Relaxed structures: Zr3NbAl2C2

Films of Zr3NbAl2C2 with (11-20) faces were cut to different thicknesses. Each has the bulk's composition, and bare surfaces. The in-plane lattice was held at the bulk's, and all atoms relaxed.

Zr3NbAl2C2 (P3m1), relaxed in r2SCAN+D3(BJ):
{"group": "P3m1", "cell": {"a": 3.243, "c": 14.361}, "sites": [["Al", "1a", 0, 0, 0.3249], ["Al", "1b", "1/3", "2/3", 0.8333], ["C", "1c", "2/3", "1/3", 0.0896], ["C", "1c", "2/3", "1/3", 0.5789], ["Nb", "1b", "1/3", "2/3", 0.1719], ["Zr", "1a", 0, 0, 0.6679], ["Zr", "1a", 0, 0, 0.9985], ["Zr", "1b", "1/3", "2/3", 0.4884]]}

The (11-20) surface of Zr3NbAl2C2 (P3m1), 4.8 Å film, relaxed in r2SCAN:
24
Lattice="14.4304 0 0 0 5.642 0 0 0 16.2301" pbc="T T F"
Zr 7.268 0.85 6.515
Zr 4.88 2.911 6.508
Zr 14.285 2.892 6.452
C 6.081 4.695 6.596
C 13.146 4.742 6.623
Nb 12.036 0.835 6.716
Al 2.401 1.28 6.737
Al 9.779 2.476 6.765
Zr 0.13 0.019 8.115
C 6.06 1.872 8.115
C 13.249 1.945 8.115
Al 2.378 3.699 8.115
Zr 7.406 3.756 8.115
Nb 11.966 3.807 8.115
Zr 4.739 5.625 8.115
Al 9.705 5.619 8.115
Nb 12.036 0.835 9.514
Al 2.401 1.28 9.494
Al 9.779 2.476 9.465
C 6.081 4.695 9.635
C 13.146 4.742 9.607
Zr 7.268 0.85 9.715
Zr 4.88 2.911 9.722
Zr 14.285 2.892 9.778

The (11-20) surface of Zr3NbAl2C2 (P3m1), 4.8 Å film, relaxed in PBEsol:
24
Lattice="14.3651 0 0 0 5.5949 0 0 0 16.2301" pbc="T T F"
Zr 7.235 0.857 6.537
Zr 4.851 2.878 6.532
Zr 14.241 2.867 6.482
C 6.053 4.657 6.602
C 13.092 4.699 6.628
Nb 11.969 0.823 6.737
Al 2.395 1.236 6.741
Al 9.733 2.497 6.761
Zr 0.116 0.021 8.115
C 6.033 1.857 8.115
C 13.18 1.921 8.115
Al 2.366 3.695 8.115
Zr 7.362 3.724 8.115
Nb 11.923 3.759 8.115
Zr 4.728 5.577 8.115
Al 9.656 5.554 8.115
Nb 11.969 0.823 9.493
Al 2.395 1.236 9.489
Al 9.733 2.497 9.469
C 6.053 4.657 9.628
C 13.092 4.699 9.603
Zr 7.235 0.857 9.693
Zr 4.851 2.878 9.698
Zr 14.241 2.867 9.748

The (11-20) surface of Zr3NbAl2C2 (P3m1), 4.8 Å film, relaxed in r2SCAN+D3(BJ):
24
Lattice="14.3603 0 0 0 5.6181 0 0 0 16.2301" pbc="T T F"
Zr 14.218 2.873 6.448
Zr 7.239 0.851 6.512
Zr 4.853 2.895 6.502
C 6.052 4.677 6.594
C 13.082 4.722 6.621
Nb 11.973 0.834 6.709
Al 2.39 1.262 6.735
Al 9.729 2.479 6.765
Zr 0.133 0.017 8.115
C 6.031 1.865 8.115
C 13.182 1.935 8.115
Al 2.368 3.674 8.115
Zr 7.374 3.742 8.115
Nb 11.904 3.792 8.115
Zr 4.712 5.601 8.115
Al 9.657 5.604 8.115
Nb 11.973 0.834 9.521
Al 2.39 1.262 9.495
Al 9.729 2.479 9.465
C 6.052 4.677 9.637
C 13.082 4.722 9.609
Zr 7.239 0.851 9.718
Zr 4.853 2.895 9.728
Zr 14.218 2.873 9.782

The (11-20) surface of Zr3NbAl2C2 (P3m1), 6.5 Å film, relaxed in r2SCAN:
32
Lattice="14.4304 0 0 0 5.642 0 0 0 17.8452" pbc="T T F"
Zr 4.873 2.938 6.448
Zr 14.297 2.899 6.43
Zr 7.287 0.803 6.457
Nb 12.04 0.798 6.646
C 6.062 4.707 6.578
C 13.127 4.713 6.648
Al 2.395 1.391 7.142
Al 9.764 2.394 7.168
Al 2.404 3.909 7.903
Al 9.739 5.49 7.918
C 6.072 1.877 7.992
C 13.186 1.904 8.061
Zr 7.368 3.772 8.147
Zr 4.769 5.634 8.146
Zr 0.081 0.003 8.17
Nb 11.983 3.784 8.194
Zr 7.368 0.951 9.698
Nb 11.983 0.963 9.651
Zr 0.081 2.824 9.676
Zr 4.769 2.813 9.699
C 13.186 4.725 9.784
Al 2.404 1.088 9.942
Al 9.739 2.669 9.927
C 6.072 4.698 9.853
Al 2.395 4.212 10.703
Al 9.764 5.215 10.678
C 13.127 1.892 11.197
Nb 12.04 3.619 11.199
C 6.062 1.886 11.267
Zr 4.873 0.117 11.397
Zr 14.297 0.078 11.416
Zr 7.287 3.624 11.389

The (11-20) surface of Zr3NbAl2C2 (P3m1), 6.5 Å film, relaxed in PBEsol:
32
Lattice="14.3651 0 0 0 5.5949 0 0 0 17.8452" pbc="T T F"
Zr 7.247 0.811 6.482
Zr 4.857 2.896 6.469
Zr 14.235 2.869 6.452
C 6.031 4.666 6.589
Nb 11.982 0.794 6.673
C 13.074 4.673 6.657
Al 2.387 1.364 7.152
Al 9.716 2.401 7.156
Al 2.395 3.886 7.892
Al 9.688 5.438 7.92
C 6.043 1.859 8.013
C 13.131 1.891 8.072
Zr 0.075 0.008 8.177
Zr 7.323 3.74 8.154
Nb 11.941 3.743 8.203
Zr 4.755 5.585 8.156
Nb 11.941 0.945 9.642
Zr 7.323 0.943 9.691
Zr 0.075 2.806 9.669
Zr 4.755 2.787 9.689
C 6.043 4.657 9.832
C 13.131 4.688 9.773
Al 9.688 2.641 9.925
Al 2.395 1.089 9.953
Al 2.387 4.161 10.693
Al 9.716 5.198 10.689
C 13.074 1.876 11.188
Nb 11.982 3.591 11.172
C 6.031 1.869 11.257
Zr 4.857 0.099 11.377
Zr 14.235 0.071 11.394
Zr 7.247 3.608 11.363

The (11-20) surface of Zr3NbAl2C2 (P3m1), 6.5 Å film, relaxed in r2SCAN+D3(BJ):
32
Lattice="14.3603 0 0 0 5.6181 0 0 0 17.8452" pbc="T T F"
Zr 4.847 2.921 6.442
Zr 14.233 2.882 6.425
Zr 7.256 0.805 6.452
Nb 11.977 0.798 6.642
C 6.032 4.687 6.577
C 13.064 4.693 6.646
Al 2.384 1.378 7.142
Al 9.713 2.392 7.164
Al 2.393 3.887 7.905
Al 9.689 5.474 7.925
C 6.042 1.869 7.994
C 13.121 1.894 8.061
Zr 7.337 3.758 8.148
Zr 4.742 5.609 8.148
Zr 0.084 0.001 8.17
Nb 11.921 3.769 8.19
Zr 7.337 0.949 9.698
Nb 11.921 0.96 9.655
Zr 0.084 2.81 9.675
Zr 4.742 2.8 9.697
C 13.121 4.703 9.784
Al 2.393 1.078 9.94
Al 9.689 2.665 9.92
C 6.042 4.678 9.851
Al 2.384 4.187 10.703
Al 9.713 5.201 10.682
C 13.064 1.884 11.199
Nb 11.977 3.608 11.203
C 6.032 1.878 11.268
Zr 4.847 0.112 11.403
Zr 14.233 0.073 11.42
Zr 7.256 3.614 11.393

The (11-20) surface of Zr3NbAl2C2 (P3m1), 8.1 Å film, relaxed in r2SCAN:
40
Lattice="14.4304 0 0 0 5.642 0 0 0 19.4603" pbc="T T F"
Zr 4.882 2.94 6.398
Zr 14.281 2.875 6.436
Zr 7.345 0.823 6.487
C 6.083 4.717 6.529
C 13.071 4.696 6.618
Nb 11.983 0.807 6.712
Al 9.738 2.409 7.116
Al 2.399 1.443 7.195
Al 2.412 3.994 7.735
C 6.05 1.888 7.998
Zr 0.048 0.01 8.053
Zr 4.801 0.004 8.054
C 13.206 1.907 8.111
Zr 7.338 3.76 8.089
Nb 12 3.757 8.158
Al 9.757 5.523 8.185
Al 2.412 0.428 9.73
Zr 7.352 0.974 9.73
Nb 12.014 0.967 9.73
Zr 0.156 2.791 9.73
Zr 4.693 2.799 9.73
Al 9.728 2.99 9.73
C 6.033 4.692 9.73
C 13.226 4.692 9.73
C 13.206 1.907 11.349
Nb 12 3.757 11.302
Al 9.757 5.523 11.276
Zr 0.048 0.01 11.407
Zr 4.801 0.004 11.406
Zr 7.338 3.76 11.371
C 6.05 1.888 11.462
Al 2.412 3.994 11.725
Al 2.399 1.443 12.266
Al 9.738 2.409 12.344
Nb 11.983 0.807 12.749
C 13.071 4.696 12.842
C 6.083 4.717 12.931
Zr 7.345 0.823 12.974
Zr 14.281 2.875 13.024
Zr 4.882 2.94 13.063

The (11-20) surface of Zr3NbAl2C2 (P3m1), 8.1 Å film, relaxed in PBEsol:
40
Lattice="14.3651 0 0 0 5.5949 0 0 0 19.4603" pbc="T T F"
Zr 4.86 2.898 6.441
Zr 7.307 0.831 6.528
Zr 14.216 2.85 6.467
C 6.057 4.672 6.554
C 13.016 4.66 6.637
Nb 11.927 0.809 6.743
Al 9.697 2.447 7.069
Al 2.392 1.395 7.16
Al 2.397 3.936 7.789
C 6.022 1.87 8.027
Zr 0.047 0.009 8.067
C 13.148 1.891 8.125
Zr 7.305 3.73 8.101
Zr 4.774 5.592 8.064
Nb 11.949 3.721 8.174
Al 9.708 5.494 8.188
Al 2.403 0.493 9.73
Nb 11.978 0.947 9.73
Zr 7.299 0.958 9.73
Zr 0.14 2.77 9.73
Zr 4.691 2.773 9.73
Al 9.683 2.902 9.73
C 6.005 4.651 9.73
C 13.17 4.656 9.73
C 13.148 1.891 11.335
Nb 11.949 3.721 11.287
Al 9.708 5.494 11.273
Zr 0.047 0.009 11.394
C 6.022 1.87 11.433
Zr 7.305 3.73 11.359
Zr 4.774 5.592 11.397
Al 2.397 3.936 11.671
Al 2.392 1.395 12.3
Al 9.697 2.447 12.391
Nb 11.927 0.809 12.717
C 13.016 4.66 12.823
Zr 7.307 0.831 12.932
C 6.057 4.672 12.906
Zr 14.216 2.85 12.993
Zr 4.86 2.898 13.019

The (11-20) surface of Zr3NbAl2C2 (P3m1), 8.1 Å film, relaxed in r2SCAN+D3(BJ):
40
Lattice="14.3603 0 0 0 5.6181 0 0 0 19.4603" pbc="T T F"
Zr 4.855 2.923 6.395
Zr 14.216 2.858 6.434
Zr 7.318 0.822 6.485
C 6.054 4.698 6.529
C 13.007 4.676 6.618
Nb 11.92 0.806 6.709
Al 9.69 2.408 7.118
Al 2.387 1.433 7.2
Al 2.401 3.971 7.748
C 6.02 1.881 8
Zr 0.051 0.008 8.055
Zr 4.774 0.004 8.056
C 13.142 1.898 8.112
Zr 7.306 3.746 8.093
Nb 11.938 3.741 8.161
Al 9.707 5.507 8.196
Al 2.401 0.427 9.73
Zr 7.32 0.973 9.73
Nb 11.951 0.963 9.73
Zr 0.168 2.777 9.73
Zr 4.658 2.787 9.73
Al 9.679 2.969 9.73
C 6.002 4.673 9.73
C 13.163 4.672 9.73
C 13.142 1.898 11.348
Nb 11.938 3.741 11.299
Al 9.707 5.507 11.265
Zr 0.051 0.008 11.405
Zr 4.774 0.004 11.404
Zr 7.306 3.746 11.367
C 6.02 1.881 11.46
Al 2.401 3.971 11.712
Al 2.387 1.433 12.261
Al 9.69 2.408 12.343
Nb 11.92 0.806 12.751
C 13.007 4.676 12.843
C 6.054 4.698 12.931
Zr 7.318 0.822 12.975
Zr 14.216 2.858 13.026
Zr 4.855 2.923 13.065
